Relaxed structures from a DFT study of the reaction Al-O + NH3 → Al-NH2 + H-O of one molecule with one Al-O bond in amorphous HfAl2O5

They can include metastable forms, forms that only their symmetry keeps from distorting, and reference structures, such as a clean host or a free molecule. Many lattices were held, and may come from another functional. Learned potentials proposed many of the starting structures, and made any amorphous part.

A cell of the film with the gas or its products, at a minimum along the reaction's path (28 Al, 3 H, 14 Hf, 1 N and 70 O atoms), relaxed in r2SCAN+rVV10:
116
Lattice="10.4811 0.2632 -0.0373 0.2635 10.5905 -0.1359 -0.0382 -0.1349 10.8374" pbc="T T T"
Hf 4.726 6.832 0.021
O 6.615 5.928 0.069
Hf 4.385 10.165 0.096
O 5.811 8.573 0.347
O 8.678 9.937 0.321
O 3.787 1.79 0.363
O 8.012 1.856 0.394
O 8.729 7.26 0.445
H 0.756 10.2 0.568
O 5.507 3.481 0.832
O 3.291 8.402 0.774
O 2.501 3.88 0.873
Al 9.857 8.553 1.044
Al 1.732 5.492 1.128
O 5.852 0.25 1.289
Hf 1.916 1.947 1.408
O 10.246 2.526 1.466
O 10.598 5.498 1.463
Al 7.682 6.322 1.466
N 0.305 10.06 1.473
O 7.991 4.568 1.682
Al 9.724 4.144 1.888
O 4.468 6.259 1.977
Al 6.346 9.082 1.999
O 3.233 0.408 2.076
H 1.082 10.052 2.131
Hf 8.594 0.811 2.249
Hf 5.189 1.874 2.223
Al 3.415 7.773 2.451
O 2.102 6.472 2.628
O 7.122 7.512 2.587
O 7.746 9.866 2.809
O 9.907 8.29 2.885
O 7.069 2.271 3.011
O 4.812 8.864 2.951
Al 4.701 5.038 3.242
O 3.99 3.328 3.301
O 1.596 1.857 3.424
O 2.384 8.913 3.403
Al 3.776 10.228 3.519
O 9.411 3.853 3.575
Al 7.641 3.832 3.679
Al 8.269 8.29 3.74
O 9.695 0.842 3.755
O 6.343 5.051 3.815
O 5.038 0.712 4.005
Al 0.795 8.393 3.99
Al 1.904 5.786 4.247
Al 2.605 2.91 4.443
O 1.331 4.175 4.429
Al 0.75 0.694 4.625
O 3.658 5.581 4.606
O 8.532 6.771 4.723
O 2.656 0.461 5.055
Al 10.168 3.807 5.147
O 0.9 6.955 5.105
O 7.792 9.285 5.182
O 0.634 9.615 5.262
Hf 6.382 0.391 5.521
O 7.998 4.153 5.48
Al 7.041 5.798 5.535
O 0.205 1.931 5.78
O 7.904 1.607 5.888
O 6 7.25 5.893
Al 9.731 6.607 6.037
O 3.124 3.273 6.153
Al 4.087 4.782 6.157
O 5.775 4.627 6.395
O 5.259 9.76 6.435
Al 3.583 10.37 6.377
O 10.339 5.009 6.461
O 2.929 8.761 6.561
O 5.513 1.779 6.808
Al 1.151 8.632 6.798
O 9.92 8.154 6.941
Hf 7.646 8.429 7.009
Hf 7.029 3.213 7.12
O 8.112 6.404 7.094
Hf 9.493 1.121 7.195
O 3.567 6.01 7.235
Hf 4.619 7.759 7.244
O 7.806 10.462 7.515
O 8.975 2.974 7.68
O 0.813 10.131 7.732
O 3.071 0.887 7.836
Al 2.511 2.834 7.812
O 0.911 2.129 8.235
O 1.483 7.474 8.331
Al 4.868 1.428 8.441
Hf 10.304 4.305 8.439
O 1.829 4.41 8.474
O 6.258 7.679 8.461
O 7.246 4.59 8.793
Al 10.244 7.857 8.827
O 3.913 2.829 8.911
Al 2.769 5.876 8.857
Al 1.569 0.513 8.951
O 9.792 6.149 9.031
O 8.535 8.491 8.959
O 6.547 2.122 9.122
O 3.803 7.551 9.207
O 9.202 0.888 9.27
Hf 7.769 6.553 9.325
O 5.489 10.558 9.275
Hf 7.308 0.181 9.697
O 2.685 9.837 9.746
O 4.197 5.045 9.853
Al 2.154 8.114 10.053
O 9.351 3.677 10.192
O 0.374 8.208 10.439
O 1.017 1.229 10.517
H 9.411 9.909 10.547
Al 9.753 1.993 10.579
Al 3.945 3.422 10.605
Hf 7.185 3.581 10.558
O 2.175 6.287 10.574

A cell of the film after the reaction (28 Al, 3 H, 14 Hf, 1 N and 70 O atoms), relaxed in r2SCAN+rVV10:
116
Lattice="10.4811 0.2632 -0.0373 0.2635 10.5905 -0.1359 -0.0382 -0.1349 10.8374" pbc="T T T"
Hf 4.716 6.856 0.029
O 6.592 5.914 0.073
Hf 4.399 10.22 0.106
H 10.697 10.435 0.062
O 3.841 1.834 0.366
O 8.042 1.788 0.446
O 8.682 7.214 0.431
H 7.391 9.114 0.377
O 5.821 8.597 0.476
O 8.189 9.717 0.512
O 5.56 3.49 0.821
O 3.316 8.458 0.788
O 2.581 3.955 0.876
Al 9.707 8.627 0.927
N 10.396 10.532 1.031
Al 1.762 5.539 1.145
Hf 1.963 2.057 1.407
O 5.754 0.254 1.479
O 10.384 2.651 1.48
O 0.135 5.301 1.462
Al 7.618 6.334 1.488
H 0.774 10.325 1.612
O 8.005 4.591 1.698
Al 9.759 4.214 1.891
O 4.464 6.336 2.001
O 3.182 0.446 2.051
Al 6.199 9.13 2.198
Hf 8.381 0.748 2.297
Hf 5.14 1.949 2.261
Al 3.326 7.848 2.463
O 7.109 7.584 2.601
O 2.097 6.51 2.653
O 9.798 8.462 2.817
O 7.049 2.305 3.028
O 4.683 8.883 3.114
O 7.481 9.986 3.167
O 3.975 3.429 3.305
Al 4.693 5.131 3.272
O 2.215 9.04 3.296
O 9.798 0.728 3.544
O 1.664 1.905 3.453
Al 3.664 10.319 3.523
Al 7.655 3.881 3.642
O 9.423 3.874 3.562
O 6.351 5.095 3.813
Al 8.243 8.272 3.8
Al 0.67 8.537 3.969
O 4.928 0.804 4.052
Al 1.888 5.871 4.283
Al 2.591 3.023 4.449
O 1.305 4.259 4.451
Al 0.75 0.723 4.575
O 3.648 5.638 4.649
O 8.573 6.713 4.68
O 2.585 0.416 5.114
O 0.86 7.066 5.083
Al 10.113 3.844 5.163
O 7.882 9.195 5.296
O 0.536 9.686 5.324
Hf 6.421 0.32 5.414
O 8.028 4.141 5.467
Al 7.062 5.791 5.557
O 0.136 1.938 5.701
O 7.929 1.542 5.808
O 6.002 7.221 5.921
Al 9.727 6.625 6.054
O 3.145 3.296 6.154
Al 4.12 4.797 6.173
O 5.807 4.588 6.391
O 5.312 9.731 6.449
Al 3.623 10.357 6.388
O 10.342 5.026 6.493
O 2.944 8.745 6.553
O 5.579 1.707 6.797
Al 1.159 8.625 6.799
O 9.943 8.138 7.006
Hf 7.061 3.142 7.084
O 8.122 6.427 7.083
Hf 7.644 8.45 7.116
Hf 9.563 1.072 7.152
O 3.587 6.005 7.266
Hf 4.63 7.753 7.261
O 7.942 10.475 7.527
O 9.002 2.92 7.646
Al 2.575 2.837 7.82
O 0.864 10.109 7.766
O 3.15 0.861 7.87
O 0.966 2.106 8.139
O 1.515 7.443 8.363
Al 4.951 1.392 8.45
Hf 10.319 4.242 8.455
O 1.851 4.384 8.53
O 6.265 7.639 8.521
O 7.292 4.558 8.784
O 4.006 2.83 8.891
Al 2.769 5.882 8.871
Al 10.274 7.811 8.861
Al 1.609 0.534 8.952
O 9.802 6.102 9.045
O 8.56 8.485 9.03
O 6.638 2.1 9.109
O 3.831 7.61 9.221
O 9.315 0.895 9.297
Hf 7.779 6.49 9.335
O 5.604 10.556 9.345
Hf 7.491 0.174 9.683
O 4.232 5.072 9.829
O 2.688 9.862 9.775
Al 2.178 8.139 10.076
O 9.359 3.59 10.197
O 1.122 1.34 10.495
Hf 7.237 3.544 10.546
O 0.402 8.114 10.493
Al 4.007 3.455 10.582
O 2.275 6.32 10.611
Al 9.823 1.908 10.706
